Relaxed crystal structures

Cs2Th(AsO4)2 (I41/amd), relaxed in r2SCAN:
{"group": "I4_1/amd", "origin": 2, "cell": {"a": 7.367, "c": 18.556}, "sites": [["Cs", "8c", 0, 0, 0], ["Th", "4b", 0, 0.25, 0.375], ["As", "8e", 0, 0.25, 0.1995], ["O", "16h", 0, 0.0663, 0.605], ["O", "16h", 0, 0.0729, 0.2573]]}

Th27As2O51 (I-4m2), relaxed in r2SCAN:
{"group": "I-4m2", "cell": {"a": 12.078, "c": 16.873}, "sites": [["Th", "8i", 0.1969, 0, 0.0777], ["Th", "4f", 0, 0.5, 0.9188], ["Th", "16j", 0.1711, 0.3337, 0.0858], ["Th", "8i", 0.165, 0, 0.4159], ["Th", "8i", 0.1732, 0, 0.7469], ["Th", "2c", 0, 0.5, 0.25], ["Th", "8h", 0.3328, 0.8328, 0.25], ["As", "4e", 0, 0, 0.1435], ["O", "8i", 0.3431, 0, 0.9939], ["O", "8g", 0.3329, 0.3329, 0], ["O", "2b", 0, 0, 0.5], ["O", "8i", 0.3308, 0, 0.4992], ["O", "8g", 0.1671, 0.1671, 0], ["O", "8i", 0.3421, 0, 0.1636], ["O", "8i", 0.3324, 0, 0.8304], ["O", "16j", 0.3343, 0.3395, 0.1663], ["O", "4e", 0, 0, 0.3336], ["O", "8i", 0.3296, 0, 0.332], ["O", "8i", 0.3358, 0, 0.6656], ["O", "16j", 0.1819, 0.1733, 0.1664]]}

Th7As4O8 (P2/m), relaxed in r2SCAN:
{"group": "P2/m", "cell": {"a": 6.98, "b": 4.078, "c": 13.674, "beta": 90.92}, "sites": [["Th", "1a", 0, 0, 0], ["Th", "1e", 0.5, 0.5, 0], ["Th", "1c", 0, 0, 0.5], ["Th", "2m", 0.3411, 0, 0.2322], ["Th", "2n", 0.8355, 0.5, 0.2313], ["As", "2m", 0.6793, 0, 0.3594], ["As", "2n", 0.1739, 0.5, 0.3699], ["O", "2m", 0.3378, 0, 0.0574], ["O", "2n", 0.8324, 0.5, 0.0567], ["O", "2m", 0.0119, 0, 0.1731], ["O", "2n", 0.4965, 0.5, 0.1765]]}

Th21As4O36 (P-6), relaxed in r2SCAN:
{"group": "P-6", "cell": {"a": 9.728, "c": 11.66}, "sites": [["Th", "1a", 0, 0, 0], ["Th", "2g", 0, 0, 0.3447], ["Th", "3j", 0.4164, 0.3123, 0], ["Th", "6l", 0.4106, 0.317, 0.3242], ["Th", "3k", 0.1018, 0.394, 0.5], ["Th", "6l", 0.0968, 0.3819, 0.17], ["As", "2h", "1/3", "2/3", 0.3342], ["As", "2i", "2/3", "1/3", 0.1661], ["O", "3j", 0.4225, 0.0493, 0], ["O", "6l", 0.433, 0.0798, 0.3412], ["O", "3j", 0.1569, 0.2754, 0], ["O", "6l", 0.1556, 0.2741, 0.3329], ["O", "3k", 0.4118, 0.42, 0.5], ["O", "6l", 0.3876, 0.4451, 0.1604], ["O", "3k", 0.1975, 0.0784, 0.5], ["O", "6l", 0.2149, 0.0945, 0.1661]]}

Th16As2O29 (Fmm2), relaxed in r2SCAN:
{"group": "Fmm2", "cell": {"a": 16.357, "b": 16.007, "c": 11.548}, "sites": [["Th", "8d", 0.1235, 0, 0.1485], ["Th", "8d", 0.1172, 0, 0.64], ["Th", "16e", 0.1204, 0.2479, 0.1184], ["Th", "8c", 0, 0.1242, 0.3881], ["Th", "8c", 0, 0.1349, 0.8729], ["Th", "16e", 0.2488, 0.1325, 0.3554], ["As", "8d", 0.2505, 0, 0], ["O", "4a", 0, 0, 0.2593], ["O", "4a", 0, 0, 0.5145], ["O", "4a", 0, 0, 0.7749], ["O", "8d", 0.2489, 0, 0.2484], ["O", "8c", 0, 0.2515, -0.0094], ["O", "8c", 0, 0.2486, 0.2409], ["O", "8b", 0.25, 0.25, -0.0207], ["O", "8b", 0.25, 0.25, 0.2266], ["O", "16e", 0.0977, 0.1177, 0.0183], ["O", "16e", 0.1255, 0.1275, 0.2597], ["O", "16e", 0.1123, 0.131, 0.5128], ["O", "16e", 0.1245, 0.1292, 0.7563]]}

Th16As2O29 (I-42m), no spin, relaxed in r2SCAN:
{"group": "I-42m", "cell": {"a": 11.535, "c": 11.292}, "sites": [["Th", "8i", 0.1496, 0.1496, 0.1201], ["Th", "8i", 0.125, 0.125, 0.6133], ["Th", "16j", 0.1251, 0.3826, 0.3703], ["As", "4e", 0, 0, 0.2146], ["O", "2b", 0, 0, 0.5], ["O", "4c", 0, 0.5, 0], ["O", "4d", 0, 0.5, 0.25], ["O", "8f", 0.2494, 0, 0], ["O", "8g", 0.2482, 0, 0.5], ["O", "16j", 0.267, 0.0167, 0.2471], ["O", "8i", 0.256, 0.256, 0.9879], ["O", "8i", 0.2634, 0.2634, 0.2418]]}

Th16As2O29 (I-42m), relaxed in r2SCAN:
{"group": "I-42m", "cell": {"a": 11.535, "c": 11.293}, "sites": [["Th", "8i", 0.1496, 0.1496, 0.1202], ["Th", "8i", 0.125, 0.125, 0.6132], ["Th", "16j", 0.1251, 0.3826, 0.3702], ["As", "4e", 0, 0, 0.2147], ["O", "2b", 0, 0, 0.5], ["O", "4c", 0, 0.5, 0], ["O", "4d", 0, 0.5, 0.25], ["O", "8f", 0.2494, 0, 0], ["O", "8g", 0.248, 0, 0.5], ["O", "16j", 0.267, 0.0167, 0.2471], ["O", "8i", 0.2559, 0.2559, 0.988], ["O", "8i", 0.2633, 0.2633, 0.2419]]}
